Relaxed structures from a DFT study of a free-standing (101) film of 4 cation layers cut from polar orthorhombic (Pca21) HfO2; polar axis c, with 3 H2O taken up on each face and 1 × (H⁺ taken off on the positive face and H⁺ added on the negative face) per 36 Å² cell

They can include metastable forms, forms that only their symmetry keeps from distorting, and reference structures, such as a clean host or a free molecule. Many lattices were held, and may come from another functional. Learned potentials proposed many of the starting structures, and made any amorphous part.

A film (12 H, 8 Hf and 22 O atoms), relaxed in r2SCAN+rVV10:
42
Lattice="5.0147 0 0 0 7.2581 0 0 0 24.7" pbc="T T F"
H 0.644 4.116 7.013
H 0.424 0.146 7.31
H 1.264 6.054 7.512
O 1.254 4.557 7.608
O 1.268 7.082 7.646
H 4.2 1.668 8.687
H 3.371 5.812 8.865
O 4.334 0.896 9.251
O 2.675 5.766 9.528
O 2.029 2.172 9.563
Hf 1.232 4.053 9.627
O 4.393 3.501 9.749
Hf 1.291 0.312 9.848
O 0.355 5.856 10.461
Hf 3.655 2.183 11.143
O 2.688 0.174 11.424
O 2.273 3.913 11.427
O 0.387 1.218 11.563
Hf 3.699 5.487 11.569
O 4.662 3.845 12.359
O 2.735 2.007 13.118
Hf 1.382 0.3 13.153
O 2.274 5.61 13.244
O 4.646 6.46 13.248
Hf 1.403 3.661 13.413
O 0.441 1.955 14.236
Hf 3.632 5.71 14.898
O 2.395 0.189 15.013
O 2.91 3.75 14.951
Hf 3.652 1.824 15.07
O 0.462 4.704 15.066
H 0.621 0.061 15.933
H 0.716 4.314 15.936
O 4.666 0.059 15.973
O 3.458 2.361 17.097
O 3.436 5.215 17.106
H 3.404 4.246 17.255
H 1.742 3.007 17.387
H 0.173 2.953 17.461
O 0.938 3.556 17.485
H 4.193 5.564 17.592
H 3.58 1.609 17.687

A film (12 H, 8 Hf and 22 O atoms), relaxed in r2SCAN+rVV10:
42
Lattice="5.0147 0 0 0 7.2581 0 0 0 24.6" pbc="T T F"
H 0.562 4.125 6.983
H 0.415 0.156 7.251
H 1.223 6.047 7.472
O 1.191 4.553 7.567
O 1.245 7.076 7.604
H 4.152 1.652 8.651
H 3.335 5.808 8.83
O 4.296 0.882 9.216
O 1.992 2.162 9.512
O 2.635 5.753 9.489
Hf 1.19 4.04 9.585
O 4.352 3.493 9.722
Hf 1.256 0.306 9.806
O 0.319 5.849 10.425
Hf 3.617 2.17 11.118
O 2.655 0.17 11.386
O 2.229 3.891 11.386
O 0.361 1.221 11.519
Hf 3.661 5.473 11.525
O 4.615 3.836 12.322
Hf 1.346 0.302 13.112
O 2.71 1.999 13.109
O 2.223 5.589 13.19
O 4.607 6.448 13.208
Hf 1.36 3.63 13.36
O 0.368 1.934 14.172
Hf 3.561 5.703 14.833
O 2.833 3.746 14.943
O 2.356 0.167 14.967
O 0.417 4.716 15.008
Hf 3.619 1.862 15.129
H 0.545 0.036 15.838
H 0.52 4.175 15.805
O 4.599 0.04 15.979
O 4.696 2.794 16.808
H 1.278 2.277 16.903
O 2.175 1.837 17.03
H 1.958 0.898 17.077
H 3.853 4.271 17.081
O 3.45 5.189 17.053
H 4.097 5.811 17.414
H 4.376 2.38 17.617

A film (12 H, 8 Hf and 22 O atoms), relaxed in r2SCAN+rVV10:
42
Lattice="5.0147 0 0 0 7.2581 0 0 0 24.7" pbc="T T F"
H 1.782 4.724 7.006
H 1.973 1.059 7.237
O 1.258 4.21 7.619
O 2.295 0.279 7.707
H 3.27 0.475 7.948
O 4.652 0.799 8.626
H 4.512 1.768 8.678
H 3.346 5.697 8.835
O 2.681 5.727 9.531
Hf 1.221 3.987 9.576
Hf 1.284 0.235 9.745
O 2.092 2.112 9.714
O 4.418 3.307 9.727
O 0.294 5.799 10.372
Hf 3.573 2.23 11.228
O 2.641 0.173 11.42
O 0.26 1.11 11.437
O 2.234 3.979 11.438
Hf 3.656 5.538 11.563
O 4.603 3.867 12.351
Hf 1.295 0.328 13.103
O 2.617 2.045 13.131
O 2.2 5.652 13.258
O 4.584 6.468 13.258
Hf 1.327 3.718 13.416
O 0.321 1.971 14.169
Hf 3.547 5.748 14.905
O 2.306 0.23 15.001
O 2.828 3.782 14.959
Hf 3.565 1.852 15.077
O 0.373 4.724 15.078
H 0.542 0.099 15.908
H 0.636 4.343 15.949
O 4.587 0.098 15.972
O 3.396 2.395 17.105
O 3.361 5.254 17.113
H 3.333 4.285 17.261
H 1.674 3.044 17.408
H 0.105 2.99 17.478
O 0.87 3.593 17.506
H 4.121 5.604 17.594
H 3.522 1.643 17.694

A film (12 H, 8 Hf and 22 O atoms), relaxed in r2SCAN+rVV10:
42
Lattice="5.0147 0 0 0 7.2581 0 0 0 24.5" pbc="T T F"
H 1.375 0.654 6.986
H 1.535 5.148 7.147
O 1.648 0.005 7.638
O 1.433 4.277 7.554
H 3.854 0.793 8.339
H 4.08 3.045 8.585
H 3.293 5.773 8.683
O 4.335 0.866 9.172
O 4.33 3.456 9.421
Hf 1.299 4.059 9.497
O 2.718 5.734 9.454
Hf 1.272 0.253 9.618
O 2.023 2.157 9.562
O 0.361 5.775 10.306
Hf 3.619 2.12 11.025
O 2.661 0.161 11.306
O 2.368 3.934 11.309
O 0.331 1.146 11.415
Hf 3.709 5.536 11.448
O 4.753 3.789 12.019
Hf 1.358 0.313 12.995
O 2.729 2.01 12.995
O 2.249 5.603 13.117
O 4.643 6.417 13.138
Hf 1.394 3.649 13.226
O 0.38 1.958 14.047
O 2.867 3.752 14.833
Hf 3.573 5.717 14.761
O 2.379 0.19 14.872
O 0.429 4.702 14.887
Hf 3.647 1.873 15.029
H 0.577 0.048 15.728
H 0.524 4.14 15.67
O 4.632 0.053 15.879
O 4.721 2.8 16.71
H 1.313 2.294 16.813
O 2.206 1.851 16.943
H 1.983 0.913 16.97
H 3.904 4.26 16.987
O 3.498 5.18 16.97
H 4.145 5.798 17.34
H 4.406 2.374 17.514

A film (12 H, 8 Hf and 22 O atoms), relaxed in r2SCAN+rVV10:
42
Lattice="5.0147 0 0 0 7.2581 0 0 0 24.7" pbc="T T F"
H 1.404 0.664 6.991
H 1.545 5.14 7.141
O 1.678 0.014 7.643
O 1.435 4.275 7.558
H 3.85 0.762 8.334
H 4.1 3.008 8.617
H 3.296 5.771 8.685
O 4.345 0.868 9.155
O 4.338 3.453 9.44
Hf 1.308 4.057 9.501
O 2.723 5.734 9.458
Hf 1.274 0.253 9.618
O 2.032 2.155 9.573
O 0.363 5.772 10.305
Hf 3.618 2.123 11.04
O 2.666 0.154 11.316
O 2.367 3.943 11.319
O 0.33 1.149 11.407
Hf 3.717 5.53 11.452
O 4.759 3.791 12.048
Hf 1.358 0.316 12.991
O 2.72 2.034 12.989
O 2.251 5.589 13.146
O 4.662 6.397 13.134
Hf 1.398 3.651 13.253
O 0.376 1.952 14.049
O 2.394 0.217 14.805
Hf 3.592 5.715 14.761
O 2.916 3.745 14.865
Hf 3.646 1.839 15.045
O 0.436 4.676 15.026
H 0.288 3.914 15.652
H 0.559 0.052 15.821
O 4.608 7.255 15.867
H 1.597 5.284 16.334
O 4.881 2.675 16.638
H 1.295 2.101 16.849
O 2.434 5.59 16.768
O 2.249 1.743 16.959
H 2.293 6.517 17.017
H 4.501 3.195 17.35
H 2.611 2.222 17.709

A film (12 H, 8 Hf and 22 O atoms), relaxed in r2SCAN+rVV10:
42
Lattice="5.0147 0 0 0 7.2581 0 0 0 24.6" pbc="T T F"
H 2.372 4.193 7.008
H 0.703 0.916 7.377
O 2.708 3.8 7.817
H 4.31 4.692 7.846
O 0.249 4.942 7.773
H 0.276 5.94 7.751
O 0.597 0.27 8.077
H 4.137 2.99 8.881
Hf 1.538 4.106 9.477
O 2.727 5.848 9.641
O 4.7 3.102 9.667
O 2.329 2.06 9.78
Hf 1.455 0.187 9.901
O 0.36 5.765 10.452
O 0.326 1.066 11.449
Hf 3.651 2.21 11.366
O 2.322 3.964 11.414
Hf 3.707 5.581 11.536
O 2.76 0.217 11.61
O 4.677 3.851 12.321
Hf 1.321 0.338 13.186
O 2.638 2.108 13.21
O 2.217 5.616 13.311
O 4.644 6.438 13.319
Hf 1.356 3.725 13.436
O 0.3 1.968 14.152
Hf 3.557 5.763 14.918
O 2.356 0.251 14.981
O 2.878 3.784 15.068
Hf 3.619 1.881 15.223
O 0.387 4.71 15.222
H 0.23 3.969 15.879
O 4.542 0.025 16.061
H 0.492 0.064 16.091
H 1.459 5.348 16.364
O 4.943 2.683 16.762
O 2.259 5.614 16.909
H 1.365 2.178 17.016
O 2.341 1.891 17.171
H 2.488 4.783 17.344
H 2.304 0.963 17.441
H 4.466 2.768 17.592
